Relaxed structures: In0.5Ga0.5As/Al0.25Ga0.75As0.75Sb0.25 on In0.25Al0.75As(001)

Each layer is strained to the substrate's lattice, and an alloy is one quasirandom cell.

Bulk Al0.25Ga0.75As0.75Sb0.25, strained in its (001) plane (4 Al, 12 As, 12 Ga and 4 Sb atoms), relaxed in r2SCAN+rVV10:
32
Lattice="8.1614 0 0 0 8.1614 0 0 0 11.5464" pbc="T T T"
Ga 4.159 0 0.601
Ga 8.073 0 0.648
Ga 4.098 4.079 0.697
Ga 8.14 4.078 0.741
Sb 2.068 0.003 2.12
As 6.083 0.001 2.104
As 2.072 4.08 2.116
As 6.089 4.08 2.109
Ga 6.036 2.06 3.499
Ga 6.036 6.103 3.5
Ga 2.136 2.133 3.606
Ga 2.136 6.031 3.605
As 4.122 2.074 5.041
Sb 8.131 2.08 5.046
As 4.121 6.092 5.044
Sb 8.132 6.083 5.05
Al 4.179 0.006 6.405
Ga 4.112 4.08 6.509
Ga 8.059 0.004 6.573
Al 8.153 4.078 6.707
As 6.074 0 7.993
As 2.088 4.083 7.998
As 6.086 4.084 8
Sb 2.069 8.158 7.978
Ga 6.1 2.059 9.39
Al 6.103 6.106 9.393
Ga 2.052 2.118 9.475
Al 2.052 6.026 9.495
As 4.105 2.069 10.825
As 8.129 2.07 10.825
As 4.11 6.091 10.823
As 8.126 6.087 10.827

A superlattice of the two layers (4 Al, 41 As, 32 Ga, 12 In and 7 Sb atoms), relaxed in r2SCAN:
96
Lattice="8.1614 0 0 0 8.1614 0 0 0 35.2084" pbc="T T T"
Ga 4.124 4.096 0.61
Ga 4.103 8.142 0.6
Ga 8.109 4.103 0.796
In 8.151 8.148 0.853
As 2.081 4.085 2.007
As 6.067 4.158 2.143
As 2.221 0.005 2.154
As 5.951 8.072 2.229
In 2.122 2.095 3.687
In 6.053 2.065 3.707
In 2.107 6.076 3.683
Ga 6.046 6.084 3.658
As 8.047 6.12 5.061
As 0.012 2.031 5.196
As 4.193 6.014 5.248
As 4.082 2.149 5.388
In 8.124 4.119 6.735
In 8.117 8.114 6.745
Ga 4.124 4.125 6.791
In 4.116 8.121 6.789
As 2.136 4.191 8.196
As 6.031 4.087 8.314
As 2.026 8.051 8.314
As 6.128 0.006 8.431
In 2.075 2.075 9.733
Ga 2.078 6.083 9.731
Ga 6.093 6.09 9.743
Ga 6.085 2.083 9.756
As 0.006 6.015 11.056
As 8.06 2.154 11.168
As 4.085 6.12 11.179
As 4.182 2.039 11.29
Ga 4.105 4.116 12.62
Ga 8.134 4.125 12.592
Ga 4.126 8.123 12.635
In 8.124 8.128 12.58
As 2.026 4.088 13.943
As 2.124 0.003 14.015
As 6.132 4.199 14.025
As 6.048 8.05 14.151
In 2.041 2.062 15.583
In 6.124 2.089 15.553
In 2.037 6.108 15.587
Ga 6.116 6.076 15.596
As 4.177 6.085 17.078
As 8.059 6.103 17.106
As 4.098 2.074 17.157
As 8.146 2.057 17.187
Ga 4.182 8.144 18.422
Ga 4.088 4.1 18.527
Ga 8.05 8.143 18.505
Ga 8.148 4.097 18.571
As 2.073 4.103 19.95
As 6.086 4.085 19.931
Sb 2.076 8.138 19.932
As 6.073 8.159 19.959
Ga 6.034 2.068 21.327
Ga 6.035 6.096 21.336
Ga 2.141 2.126 21.405
Ga 2.142 6.035 21.449
As 4.115 2.075 22.859
Sb 8.14 2.08 22.856
As 4.124 6.091 22.879
Sb 8.132 6.081 22.878
Al 4.176 0.009 24.226
Ga 4.108 4.076 24.331
Ga 8.055 0.007 24.385
Al 8.155 4.072 24.524
As 6.075 0 25.803
As 2.084 4.079 25.816
As 6.087 4.081 25.813
Sb 2.063 8.157 25.791
Ga 6.102 2.055 27.196
Al 6.104 6.107 27.2
Ga 2.05 2.116 27.287
Al 2.048 6.024 27.304
As 4.108 2.064 28.622
As 8.126 2.07 28.633
As 4.109 6.094 28.622
As 8.125 6.084 28.637
Ga 4.147 0.002 29.949
Ga 8.072 0.001 29.996
Ga 4.106 4.075 30.029
Ga 8.132 4.074 30.097
As 6.078 0.002 31.437
As 2.088 4.068 31.438
Sb 2.06 0.011 31.475
As 6.072 4.078 31.467
Ga 6.021 2.041 32.847
Ga 6.025 6.12 32.841
Ga 2.153 6.012 32.917
Ga 2.149 2.148 32.962
Sb 8.149 6.05 34.331
As 4.125 2.05 34.413
Sb 8.126 2.119 34.368
As 4.109 6.107 34.378
